Relaxed surfaces of Ba5Ru8O28 (C2/m)

Miller indices refer to the conventional cell with roughly a = 5.2 Å, b = 9.1 Å, c = 26.3 Å, beta = 95.7°. A slab's termination, or an adsorbate's site, needn't be the most stable one. Unless it was free, the lattice is the bulk crystal's, which may come from another functional.

A (023) slab (15 Ba, 84 O and 24 Ru atoms, net moment 5.6 μB), relaxed in r2SCAN with the first 52 atoms held:
123
Lattice="5.2163 0 0 -0.125 29.8078 0 0 0 29.2649" pbc="T T F"
O 2.251 2.873 12.32
O 3.15 28.738 12.251
O 2.86 5.238 12.361
O 1.839 9.181 12.429
O 2.227 15.472 12.549
O 3.864 20.936 12.608
Ru 3.825 16.537 12.816
Ba 1.219 19.755 12.774
O 2.141 26.055 12.818
Ru 3.86 3.707 13.015
Ba 1.26 0.5 13.061
Ru 3.757 27.105 13.11
O 0.252 4.757 13.292
O 0.636 11.068 13.404
O 4.836 15.006 13.451
O 0.223 17.384 13.503
O 1.116 22.617 13.475
O 3.857 20.329 13.799
O 4.75 25.562 13.772
O 0.138 27.94 13.823
O 4.462 2.07 13.871
O 4.846 8.381 13.983
Ba 3.838 12.639 14.214
Ru 1.217 15.842 14.165
Ru 1.238 9.431 14.259
O 2.832 16.892 14.457
Ba 3.754 23.191 14.501
Ru 1.148 26.409 14.458
O 1.109 22.01 14.667
O 2.746 27.474 14.726
O 3.259 3.958 14.846
O 2.238 7.9 14.914
O 2.847 10.265 14.954
O 1.823 14.208 15.024
O 1.803 24.816 15.338
O 2.251 1.271 15.424
Ru 3.846 8.734 15.61
Ru 3.861 2.32 15.701
Ba 1.245 5.527 15.656
O 0.239 9.784 15.887
O 0.563 16.046 15.973
O 0.543 26.655 16.288
O 4.86 0.79 16.357
O 0.253 3.154 16.398
O 4.448 7.097 16.466
O 4.836 13.388 16.585
O 1.257 18.852 16.645
Ba 3.828 17.671 16.81
Ru 1.217 14.453 16.853
O 4.75 23.971 16.854
Ru 1.253 1.623 17.052
Ba 3.744 28.224 17.097
O 1.161 19.242 7.298
O 1.154 0.479 7.838
O 4.878 17.261 8.599
Ru 1.193 18.442 8.768
O 4.626 28.129 8.823
O 3.738 12.837 9.113
Ru 1.002 29.193 9.153
O 2.218 16.95 9.263
Ba 3.804 2.367 9.379
O 1.352 22.385 9.405
O 2.82 19.32 9.488
O 1.999 27.661 9.645
O 1.74 3.83 9.919
Ba 3.979 21.604 9.912
O 3.643 24.298 9.861
O 2.754 0.224 9.982
O 2.205 10.521 9.989
Ru 3.819 17.798 10.052
Ru 3.77 11.62 10.329
Ba 1.213 14.639 10.271
O 0.185 19.035 10.251
Ru 3.643 28.458 10.387
Ba 1.133 25.149 10.614
O -0.02 29.724 10.606
O 4.783 10.078 10.732
O 1.374 22.003 10.71
O 4.46 16.206 11.01
O 0.783 6.149 11.067
O 0.238 12.423 11.115
O 3.588 23.956 11.176
O 4.385 26.891 11.294
O 4.814 3.419 11.352
Ru 1.255 4.494 11.521
Ru 1.191 10.832 11.541
Ba 3.832 7.578 11.724
O 2.777 12.02 11.836
O 3.144 18.074 11.885
O 3.563 20.776 16.688
Ru 1.18 25.078 17.187
O 2.847 2.71 17.337
O 2.152 12.869 17.352
O 3.283 9.017 17.463
Ba 0.923 21.294 17.573
O 2.835 15.241 17.671
O 2.152 23.511 17.685
O 1.904 0.082 18.046
O 1.43 18.629 17.964
O 3.581 20.499 18.01
O 2.398 6.145 18.076
Ba 1.298 10.568 18.147
Ru 3.861 13.713 18.118
O 2.758 25.869 18.051
Ru 3.968 7.363 18.336
O 0.188 14.825 18.415
Ru 3.806 24.361 18.425
O 4.966 5.794 18.728
O 0.116 25.505 18.678
O 0.517 1.927 18.852
O 0.386 8.142 19.116
O 3.899 12.462 19.295
Ba 3.827 3.672 19.522
O 4.833 28.863 19.472
Ru 1.396 6.602 19.56
Ru 1.151 0.391 19.847
O 3.924 23.336 19.752
O 2.98 7.679 19.904
O 2.792 1.407 20.383
Ru 3.961 -0.003 20.719
O 1.414 5.41 20.797
O 2.211 28.907 20.752
O 0.179 0.949 21.467

A (20-1) slab (20 Ba, 112 O and 32 Ru atoms, net moment 4 μB), relaxed in r2SCAN with the first 66 atoms held:
164
Lattice="9.0851 0 0 -4.4974 26.4872 0 0 0 25.6596" pbc="T T F"
O 0.022 5.817 10.913
O 0.022 11.474 10.923
O 0.023 17.131 10.935
O 0.023 22.733 10.888
O 0.668 0.936 11.464
O 8.417 0.944 11.456
Ba 4.563 1.917 11.498
Ru 1.534 4.757 11.514
Ru 7.594 4.756 11.514
Ba 4.564 7.58 11.514
Ru -1.489 10.409 11.52
Ru 1.534 10.409 11.519
Ba 4.565 13.238 11.526
Ru -1.489 16.066 11.532
Ru 1.534 16.066 11.532
Ba 4.565 18.895 11.537
Ru -1.49 21.718 11.537
Ru 1.536 21.719 11.537
Ba 4.567 24.558 11.553
O -0.624 25.539 11.588
O 0.713 25.532 11.595
O 0.022 9.344 12.116
O 0.023 15.001 12.128
O 0.023 20.659 12.138
O 0.022 3.742 12.164
O 2.829 3.685 12.502
O 6.298 3.685 12.502
O 2.818 9.345 12.513
O 6.311 9.345 12.513
O 2.818 15.001 12.527
O 6.313 15.001 12.527
O -2.756 20.645 12.543
O 2.802 20.645 12.543
O 1.785 5.819 13.116
O 7.343 5.818 13.116
O -1.726 11.462 13.133
O 1.769 11.462 13.133
O -1.724 17.118 13.146
O 1.769 17.118 13.146
O -1.712 22.778 13.157
O 1.757 22.778 13.158
O 4.564 5.805 13.521
O 4.564 11.462 13.532
O 4.565 17.119 13.543
O 4.565 22.721 13.496
O 3.874 0.932 14.064
O 5.21 0.924 14.072
Ba 0.02 1.905 14.107
Ru 3.051 4.744 14.122
Ru 6.076 4.745 14.122
Ba 0.021 7.568 14.122
Ru 3.053 10.397 14.128
Ru 6.076 10.397 14.127
Ba 0.022 13.226 14.134
Ru 3.053 16.054 14.14
Ru 6.076 16.054 14.14
Ba 0.022 18.883 14.145
Ru -3.007 21.707 14.145
Ru 3.052 21.706 14.146
Ba 0.024 24.546 14.161
O -3.83 25.519 14.203
O 3.919 25.527 14.196
O 4.564 9.332 14.724
O 4.565 14.989 14.736
O 4.565 20.646 14.747
O 4.564 3.73 14.772
O 1.989 5.401 7.615
O 7.141 11.068 7.627
O 1.981 16.733 7.647
O 7.081 5.569 7.667
O 2.043 11.195 7.673
O -1.999 16.829 7.682
O -1.82 22.472 7.788
O 1.896 22.486 7.774
O 4.574 23.315 8.743
O 4.577 3.939 8.813
O 4.499 6.338 8.814
O 4.559 9.579 8.828
O 4.623 11.974 8.813
O 4.567 15.229 8.839
O 4.51 17.624 8.822
O 4.571 20.906 8.815
Ru 3.051 5.115 8.889
Ru 6.037 5.135 8.94
Ru 3.091 10.77 8.943
Ru 6.078 10.763 8.895
Ru 3.052 16.417 8.908
Ru -3.04 22.105 8.942
Ru 3.096 22.097 8.946
Ru 6.037 16.417 8.955
Ba 0.07 24.444 9.001
O 3.88 0.504 9.208
O 5.221 0.509 9.213
Ba 0.092 2.185 9.265
Ba -0.061 7.785 9.339
Ba 0.103 13.435 9.349
Ba 0.024 19.08 9.295
O -3.818 26.096 9.393
O 3.948 26.122 9.37
O 2.127 3.718 9.911
O 7.245 3.784 9.866
O 1.843 9.418 9.857
O 7.057 9.362 9.902
O 2.07 15.017 9.916
O -1.802 15.068 9.875
O -1.839 20.698 9.947
O 1.877 20.704 9.928
O 2.614 6.036 10.454
O 6.433 6.023 10.523
O 2.708 11.661 10.527
O 6.494 11.674 10.468
O -2.673 17.307 10.541
O 2.639 17.33 10.481
O -2.699 22.941 10.579
O 2.734 22.955 10.564
O 1.853 3.508 15.096
O 7.286 3.522 15.081
O 7.26 9.156 15.119
O 1.879 14.802 15.133
O -1.847 20.441 15.136
O 1.948 9.133 15.178
O -1.907 14.789 15.191
O 1.973 20.427 15.206
O 2.709 5.759 15.731
O 6.426 5.765 15.713
O 2.516 11.446 15.743
O 2.46 22.745 15.749
O 6.389 11.395 15.785
O 2.744 17.045 15.802
O -2.471 17.101 15.757
O -2.658 22.679 15.794
O 0.639 0.341 16.29
O 8.405 0.367 16.267
Ba 4.483 13.028 16.311
Ba 4.647 18.678 16.32
Ba 4.563 7.383 16.365
Ba 4.495 24.278 16.395
O -0.635 25.954 16.446
O 0.707 25.959 16.452
Ba 4.517 2.02 16.659
Ru 1.491 4.366 16.714
Ru 7.626 4.358 16.717
Ru -1.451 10.046 16.705
Ru 1.496 15.694 16.717
Ru -1.45 21.328 16.72
O 0.016 5.557 16.844
O 0.077 8.839 16.838
Ru 1.535 10.046 16.752
O 0.019 11.234 16.82
O -0.036 14.489 16.847
Ru -1.491 15.7 16.765
O 0.028 16.884 16.832
O 0.088 20.126 16.845
Ru 1.536 21.348 16.77
O 0.01 22.524 16.847
O 0.013 3.148 16.917
O 2.691 3.978 17.885
O 6.407 3.991 17.872
O 6.586 9.634 17.977
O 2.606 9.73 18.013
O 2.544 15.268 17.987
O -2.554 15.396 18.033
O -2.494 20.895 17.993
O 2.597 21.062 18.045

A (131) slab (20 Ba, 112 O and 32 Ru atoms, net moment 6.2 μB), relaxed in r2SCAN with the first 69 atoms held:
164
Lattice="9.0468 0 0 -2.3634 26.7622 0 0 0 27.5168" pbc="T T F"
O 5.215 2.235 11.632
Ru 1.82 6.114 11.813
Ru 4.837 6.113 11.811
O 0.523 12.902 11.838
O 6.092 12.9 11.84
O 1.551 16.483 11.923
O 5.028 16.485 11.921
Ru 0.254 23.271 11.948
Ru 6.284 23.272 11.95
O 8.269 0.388 12.129
Ba 7.849 3.303 12.218
O 3.327 7.256 12.239
O -1.237 16.543 12.32
Ba 3.28 20.478 12.359
O -1.254 24.416 12.41
O 0.536 7.304 12.656
O 6.092 7.317 12.666
O 1.563 10.885 12.739
O 5.039 10.888 12.738
Ru 0.273 17.678 12.766
Ru 6.301 17.679 12.771
O 4.959 24.413 12.775
O 1.539 24.471 12.787
O 1.357 2.437 13.085
O 7.821 10.945 13.135
Ba 3.292 14.88 13.177
O -1.236 18.814 13.218
O 7.592 0.56 13.268
O 1.626 5.346 13.578
O 5.045 5.288 13.566
Ru 0.284 12.08 13.582
Ru 6.312 12.081 13.587
O 1.546 18.872 13.615
O 5.022 18.874 13.614
O 0.492 22.442 13.687
O 6.049 22.456 13.697
O 7.839 5.343 13.943
Ba 3.305 9.282 13.994
O 7.822 13.217 14.033
O 3.258 22.504 14.114
Ba -1.264 26.457 14.135
O 0.679 2.609 14.224
Ru 0.301 6.488 14.403
Ru 6.331 6.489 14.405
O 1.557 13.275 14.432
O 5.034 13.276 14.43
O 0.492 16.86 14.513
O 6.062 16.858 14.515
Ru 1.748 23.647 14.542
Ru 4.765 23.646 14.54
O 3.733 0.763 14.721
Ba 3.313 3.678 14.81
O 7.838 7.63 14.832
O 3.274 16.918 14.912
Ba -1.256 20.853 14.952
O 3.257 24.791 15.003
O 5.047 7.678 15.248
O 1.557 7.692 15.258
O 0.503 11.262 15.33
O 6.074 11.26 15.332
Ru 1.765 18.054 15.363
Ru 4.784 18.053 15.358
O 0.423 24.788 15.368
O 6.051 24.846 15.38
O 5.868 2.812 15.677
O 3.285 11.32 15.728
Ba -1.243 15.254 15.769
O 3.275 19.189 15.81
O 3.056 0.935 15.861
O 5.149 5.225 8.123
O 1.491 5.273 8.106
O 5.838 22.082 8.187
O 0.788 21.927 8.256
O 1.163 1.595 8.767
O 7.849 4.321 9.12
O 7.85 6.768 9.075
O 5.981 16.528 9.103
O 0.583 16.586 9.096
Ba 3.321 8.271 9.243
O 3.273 23.748 9.165
Ru 6.383 5.548 9.251
Ru 0.272 5.554 9.257
Ru 4.794 22.586 9.402
O 3.343 21.374 9.485
Ru 1.807 22.575 9.452
Ba 3.373 2.825 9.775
O 0.768 10.832 9.847
O 5.838 10.835 9.842
O 3.56 0.208 9.934
O 3.294 18.241 9.89
O 0.806 1.925 10.008
Ba -1.244 26.007 10.041
O 3.282 15.828 10.098
Ba -1.221 20.007 10.069
O 1.379 7.058 10.167
O 5.268 7.052 10.168
Ru 1.818 17.067 10.181
Ru 4.765 17.069 10.186
O 0.548 23.988 10.199
O 5.771 24.088 10.223
O 5.821 1.957 10.448
O 3.304 10.224 10.766
O 3.304 12.692 10.8
Ba -1.231 14.524 10.79
O 0.547 4.868 10.979
O 6.146 4.914 10.988
Ru 1.813 11.523 11.033
Ru 4.795 11.523 11.031
O 6.014 18.514 11.04
O 0.591 18.531 11.062
O 1.442 21.912 11.149
O 5.203 21.87 11.08
O 3.071 0.556 11.239
O 3.33 5.043 11.237
Ba 7.849 8.765 11.319
O -1.243 22.14 11.474
Ba 3.157 26.234 11.57
O 0.86 5.55 16.084
O 6.084 5.705 16.158
Ru 1.782 12.408 16.199
Ru 4.811 12.43 16.212
O 0.576 19.399 16.184
O 5.898 19.43 16.235
O 5.094 22.781 16.244
O 1.434 22.786 16.256
O 7.785 1.242 16.41
Ba 7.939 3.935 16.674
Ba 7.761 9.811 16.802
O 3.27 13.476 16.791
Ba 3.073 26.687 16.785
O 5.416 2.897 16.924
Ru 1.823 7.047 16.975
Ru 4.797 7.067 16.964
O 3.26 8.265 17.016
O 0.685 13.84 17.034
O 5.844 13.867 17.088
O 5.303 17.222 17.098
O 1.437 17.262 17.121
Ru 0.175 24.229 17.11
Ru 6.283 24.251 17.124
Ba 3.266 21.344 17.214
O -1.294 25.48 17.219
O 3.341 5.868 17.252
O -1.294 23.061 17.398
O 7.467 1.452 17.682
O 1.119 11.611 17.866
O 5.547 11.609 17.852
Ba 3.346 15.748 17.871
Ru 0.214 18.73 17.88
Ru 6.284 18.741 17.923
O -1.303 19.947 17.869
O 0.658 7.526 18.101
O 5.9 7.727 18.09
O -1.254 17.566 18.161
O 1.404 24.748 18.198
O 5.038 24.669 18.216
O -1.231 14.282 18.555
Ru 0.282 13.106 18.711
Ru 6.328 13.095 18.737
O 7.844 11.93 19.01
O 5.193 19.219 19.115
O 1.288 19.287 19.074
O 1.271 13.646 19.943
O 5.353 13.578 20.003

A (20-3) slab (25 Ba, 140 O and 40 Ru atoms, net moment 6.1 μB), relaxed in r2SCAN with the first 91 atoms held:
205
Lattice="9.0851 0 0 -4.4964 27.0196 0 0 0 30.0272" pbc="T T F"
O 1.754 1.629 12.248
O 7.37 1.629 12.248
O 4.563 9.577 12.203
Ru -1.491 20.025 12.226
Ru 1.535 20.026 12.226
Ru 3.052 8.417 12.582
Ru 6.075 8.417 12.582
O 0.022 18.869 12.612
Ba 4.566 22.808 12.79
O -1.725 15.201 12.917
O 1.768 15.201 12.917
O 4.563 7.256 12.962
O -2.757 18.778 13.006
O 2.801 18.777 13.006
O -0.625 23.764 13.013
O 0.712 23.755 13.019
Ba 0.021 11.191 13.134
O 3.918 25.646 13.25
O 2.799 3.604 13.263
O 6.326 3.604 13.263
O 4.564 15.125 13.307
O -3.83 25.637 13.255
O 1.767 7.181 13.352
O 7.359 7.181 13.352
Ba 0.065 26.593 13.479
O 0.02 3.512 13.657
Ru 3.052 13.965 13.687
Ru 6.075 13.965 13.687
Ru 1.532 2.357 14.042
Ru 7.592 2.356 14.042
O -1.713 20.753 14.021
O 1.757 20.752 14.021
O 4.564 12.805 14.066
Ba 0.021 16.74 14.238
O 4.564 20.631 14.342
O 2.815 9.138 14.369
O 6.31 9.138 14.369
O 0.02 1.235 14.484
O -1.726 12.728 14.457
O 1.769 12.728 14.457
Ba 4.562 5.127 14.588
O 2.827 1.114 14.805
O 6.296 1.114 14.805
O 0.02 9.061 14.76
Ru -3.008 19.51 14.783
Ru 3.051 19.51 14.783
Ru 1.532 7.901 15.139
Ru 7.594 7.901 15.139
O 4.564 18.354 15.168
Ba 0.023 22.293 15.347
O 0.02 6.741 15.519
O 2.817 14.686 15.474
O 6.31 14.686 15.474
O -1.742 18.262 15.563
O 1.785 18.262 15.563
O -3.831 23.24 15.576
O 3.918 23.249 15.57
Ba 4.563 10.675 15.691
O 1.783 3.089 15.82
O 7.341 3.089 15.82
O -0.625 25.131 15.806
O 0.712 25.122 15.812
O 2.816 6.665 15.909
O 6.309 6.665 15.909
O 0.021 14.61 15.864
Ba 4.607 26.078 16.036
O 4.562 2.997 16.214
Ru -1.491 13.45 16.244
Ru 1.532 13.45 16.243
Ru 3.049 1.841 16.599
Ru 6.074 1.841 16.599
O 0.021 12.29 16.623
O -2.787 20.237 16.578
O 2.829 20.237 16.577
Ba 4.564 16.224 16.795
O 1.767 8.623 16.925
O 7.357 8.623 16.925
O 0.021 20.116 16.899
O 4.562 0.72 17.041
O 2.816 12.213 17.014
O 6.311 12.213 17.014
Ba 0.019 4.611 17.144
O 4.562 8.546 17.316
Ru -1.492 18.994 17.34
Ru 1.534 18.995 17.34
O 1.753 0.598 17.362
O 7.369 0.599 17.361
Ru 3.051 7.386 17.696
Ru 6.074 7.386 17.696
O 0.021 17.839 17.725
Ba 4.565 21.778 17.903
O 6.566 4.238 7.73
O 2.604 4.424 7.962
O 0.577 25.021 8.262
O -0.757 25.135 8.293
O -2.057 21.284 8.478
O 2.096 21.342 8.508
O 0.051 2.559 8.625
Ru 7.613 3.709 8.931
Ru 1.506 3.698 9.045
O 2.691 9.84 9.017
O 6.438 9.851 9.017
O -0.027 4.925 9.091
Ba 4.633 0.472 9.204
O 4.538 19.592 9.42
O 6.713 2.142 9.692
O 2.67 2.156 9.697
Ru -3.024 20.752 9.731
Ru 3.055 20.771 9.739
Ba 4.549 6.242 9.83
O 0.018 8.139 9.799
O 4.57 21.903 9.981
Ru -1.459 9.304 10.113
Ru 1.499 9.302 10.113
O 2.738 15.256 10.094
O 6.398 15.286 10.103
O 0.022 10.536 10.178
Ba -0.174 23.361 10.249
O 2.183 19.281 10.508
O 7.149 4.354 10.633
O -2.221 19.257 10.551
O 1.804 4.211 10.799
O 2.703 7.717 10.825
O 6.417 7.723 10.82
Ba 4.562 11.781 10.838
O 0.021 13.563 10.804
O 3.991 24.596 10.829
O -3.767 24.6 10.871
Ba 0.014 0.141 11.041
O 4.534 3.988 11.017
Ru 1.499 14.719 11.149
O 0.027 15.949 11.144
O 0.733 25.698 11.064
O -0.682 25.773 11.086
Ru -1.453 14.717 11.152
Ru 6.112 2.891 11.445
Ba 4.599 17.332 11.447
O -2.535 21.481 11.396
O 2.649 21.456 11.438
Ru 3.062 2.825 11.483
O 0.045 21.063 11.673
O 4.571 1.668 11.75
Ba -0.022 5.829 11.838
O 1.858 9.808 11.875
O 7.268 9.81 11.875
O 2.74 13.207 11.94
O 6.38 13.214 11.931
O 0.846 23.073 17.735
O -0.588 23.181 17.804
O -3.978 24.316 18.042
O 3.778 24.293 17.971
O -1.666 14.135 18.057
O 1.713 14.192 18.056
O -2.683 17.613 18.104
O 2.726 17.619 18.106
O 4.535 6.266 18.182
O 2.687 2.662 18.315
O 6.412 2.65 18.326
O 1.84 6.016 18.449
Ba -0.027 9.976 18.381
O 7.187 5.967 18.506
O 4.565 14.16 18.587
Ba 0.452 25.52 18.59
Ru 6.106 12.911 18.83
Ru 3.041 12.988 18.795
Ru 1.517 1.166 19.135
Ru 7.662 1.187 19.112
O -1.838 19.686 19.138
O 1.892 19.698 19.129
O -4.441 26.972 19.189
O 4.522 11.842 19.296
O 0.047 2.359 19.382
Ba 4.558 3.966 19.374
Ba -0.01 15.664 19.365
O 2.677 8.119 19.483
O 6.618 8.141 19.474
O 1.788 11.598 19.481
O 7.154 11.445 19.627
Ba 0.049 21.485 19.643
Ru -3.026 18.206 19.816
Ru 3.07 18.217 19.815
O 4.559 16.902 19.892
O -0.037 5.384 20.104
O 4.571 19.372 20.097
O 6.472 0.7 20.238
Ru 1.48 6.6 20.174
Ru 7.582 6.578 20.221
O 2.702 0.778 20.28
Ba 4.612 9.535 20.34
O 0.007 7.748 20.499
O 6.714 13.649 20.595
O 2.613 13.66 20.595
O 1.081 23.771 20.557
O -0.249 23.926 20.643
O -2.066 17.381 20.996
O 2.092 17.441 21.005
O -0.027 10.853 21.19
Ru 1.491 12.088 21.24
Ru -1.479 12.061 21.34
Ba 4.639 14.956 21.315
O 2.549 6.012 21.354
O 6.5 6.047 21.397
O 0.031 13.218 21.67
O 2.616 11.426 22.335
O 6.521 11.539 22.519

A (20-3) slab (25 Ba, 140 O and 40 Ru atoms, net moment 6 μB), relaxed in r2SCAN with the first 91 atoms held:
205
Lattice="9.0851 0 0 -4.4964 27.0196 0 0 0 30.0272" pbc="T T F"
O 1.754 1.629 12.248
O 7.37 1.629 12.248
O 4.563 9.577 12.203
Ru -1.491 20.025 12.226
Ru 1.535 20.026 12.226
Ru 3.052 8.417 12.582
Ru 6.075 8.417 12.582
O 0.022 18.869 12.612
Ba 4.566 22.808 12.79
O -1.725 15.201 12.917
O 1.768 15.201 12.917
O 4.563 7.256 12.962
O -2.757 18.778 13.006
O 2.801 18.777 13.006
O -0.625 23.764 13.013
O 0.712 23.755 13.019
Ba 0.021 11.191 13.134
O 3.918 25.646 13.25
O 2.799 3.604 13.263
O 6.326 3.604 13.263
O 4.564 15.125 13.307
O -3.83 25.637 13.255
O 1.767 7.181 13.352
O 7.359 7.181 13.352
Ba 0.065 26.593 13.479
O 0.02 3.512 13.657
Ru 3.052 13.965 13.687
Ru 6.075 13.965 13.687
Ru 1.532 2.357 14.042
Ru 7.592 2.356 14.042
O -1.713 20.753 14.021
O 1.757 20.752 14.021
O 4.564 12.805 14.066
Ba 0.021 16.74 14.238
O 4.564 20.631 14.342
O 2.815 9.138 14.369
O 6.31 9.138 14.369
O 0.02 1.235 14.484
O -1.726 12.728 14.457
O 1.769 12.728 14.457
Ba 4.562 5.127 14.588
O 2.827 1.114 14.805
O 6.296 1.114 14.805
O 0.02 9.061 14.76
Ru -3.008 19.51 14.783
Ru 3.051 19.51 14.783
Ru 1.532 7.901 15.139
Ru 7.594 7.901 15.139
O 4.564 18.354 15.168
Ba 0.023 22.293 15.347
O 0.02 6.741 15.519
O 2.817 14.686 15.474
O 6.31 14.686 15.474
O -1.742 18.262 15.563
O 1.785 18.262 15.563
O -3.831 23.24 15.576
O 3.918 23.249 15.57
Ba 4.563 10.675 15.691
O 1.783 3.089 15.82
O 7.341 3.089 15.82
O -0.625 25.131 15.806
O 0.712 25.122 15.812
O 2.816 6.665 15.909
O 6.309 6.665 15.909
O 0.021 14.61 15.864
Ba 4.607 26.078 16.036
O 4.562 2.997 16.214
Ru -1.491 13.45 16.244
Ru 1.532 13.45 16.243
Ru 3.049 1.841 16.599
Ru 6.074 1.841 16.599
O 0.021 12.29 16.623
O -2.787 20.237 16.578
O 2.829 20.237 16.577
Ba 4.564 16.224 16.795
O 1.767 8.623 16.925
O 7.357 8.623 16.925
O 0.021 20.116 16.899
O 4.562 0.72 17.041
O 2.816 12.213 17.014
O 6.311 12.213 17.014
Ba 0.019 4.611 17.144
O 4.562 8.546 17.316
Ru -1.492 18.994 17.34
Ru 1.534 18.995 17.34
O 1.753 0.598 17.362
O 7.369 0.599 17.361
Ru 3.051 7.386 17.696
Ru 6.074 7.386 17.696
O 0.021 17.839 17.725
Ba 4.565 21.778 17.903
O 6.559 4.268 7.747
O 2.604 4.453 7.968
O 0.707 25.013 8.178
O -0.6 25.068 8.173
O -2.078 21.264 8.458
O 2.119 21.316 8.485
O 0.051 2.585 8.624
Ru 7.613 3.732 8.94
Ru 1.507 3.721 9.048
O 2.694 9.855 9.023
O 6.434 9.867 9.024
O -0.026 4.948 9.096
Ba 4.642 0.506 9.205
O 4.546 19.58 9.437
O 2.667 2.179 9.696
O 6.715 2.164 9.695
Ru -3.02 20.747 9.73
Ru 3.06 20.761 9.735
Ba 4.548 6.255 9.828
O 0.018 8.149 9.794
O 4.57 21.897 9.98
Ru -1.46 9.312 10.114
Ru 1.499 9.309 10.114
O 2.724 15.258 10.086
O 6.408 15.276 10.094
O 0.022 10.544 10.181
Ba -0.013 23.459 10.409
O -2.201 19.256 10.547
O 2.183 19.277 10.511
O 7.156 4.366 10.647
O 1.803 4.225 10.805
O 2.698 7.72 10.821
O 6.42 7.728 10.816
Ba 4.563 11.771 10.835
O 0.022 13.557 10.81
O 3.939 24.6 10.843
O -3.819 24.595 10.858
Ba 0.004 0.138 11.039
O 4.536 4.001 11.023
O 0.796 25.843 11.007
O -0.663 25.886 10.995
O 0.025 15.94 11.149
Ru -1.454 14.711 11.153
Ru 1.5 14.712 11.151
O -2.541 21.475 11.399
O 2.635 21.465 11.425
Ru 3.06 2.834 11.484
Ru 6.113 2.9 11.451
Ba 4.596 17.351 11.462
O 0.042 21.063 11.678
O 4.575 1.696 11.763
Ba -0.016 5.862 11.826
O 1.858 9.811 11.876
O 7.268 9.813 11.876
O 2.739 13.209 11.934
O 6.385 13.212 11.931
O -0.657 23.04 17.831
O 0.807 22.992 17.809
O -3.876 24.307 18.01
O 3.879 24.309 17.987
O -1.675 14.165 18.06
O 1.712 14.167 18.061
O -2.683 17.609 18.097
O 2.727 17.61 18.096
O 4.539 6.252 18.158
O 6.408 2.647 18.33
O 2.671 2.654 18.329
O 1.842 6.006 18.433
O 7.192 5.961 18.485
Ba 0.003 9.875 18.472
Ba 0.178 25.423 18.47
O 4.559 14.149 18.566
Ru 3.029 12.947 18.806
Ru 6.088 12.947 18.807
Ru 1.515 1.165 19.13
Ru 7.653 1.19 19.113
O -1.852 19.679 19.136
O 1.898 19.676 19.137
O 4.556 11.804 19.241
O -4.448 26.982 19.162
O 0.046 2.356 19.378
Ba 4.556 4.001 19.386
Ba 0.016 15.66 19.388
O 2.691 8.091 19.493
O 6.602 8.119 19.483
O -1.8 11.525 19.472
O 1.817 11.534 19.461
Ba 0.033 21.432 19.67
Ru -3.027 18.186 19.814
Ru 3.072 18.184 19.813
O 4.566 16.874 19.884
O -0.039 5.348 20.082
O 4.565 19.343 20.114
Ru 7.578 6.541 20.212
Ru 1.484 6.562 20.167
O 2.67 0.724 20.28
O 6.504 0.746 20.283
O 0.007 7.701 20.512
Ba 4.606 9.596 20.482
O 2.601 13.607 20.578
O 6.52 13.609 20.58
O 0.829 23.851 20.643
O -0.494 23.906 20.67
O -2.043 17.382 20.986
O 2.09 17.376 20.985
O 0.018 10.718 21.192
Ru -1.455 11.978 21.245
Ru 1.492 11.973 21.241
O 2.566 5.94 21.321
O 6.48 5.983 21.363
Ba 4.56 14.937 21.371
O 0.02 13.116 21.657
O 2.724 11.373 22.272
O 6.401 11.372 22.28
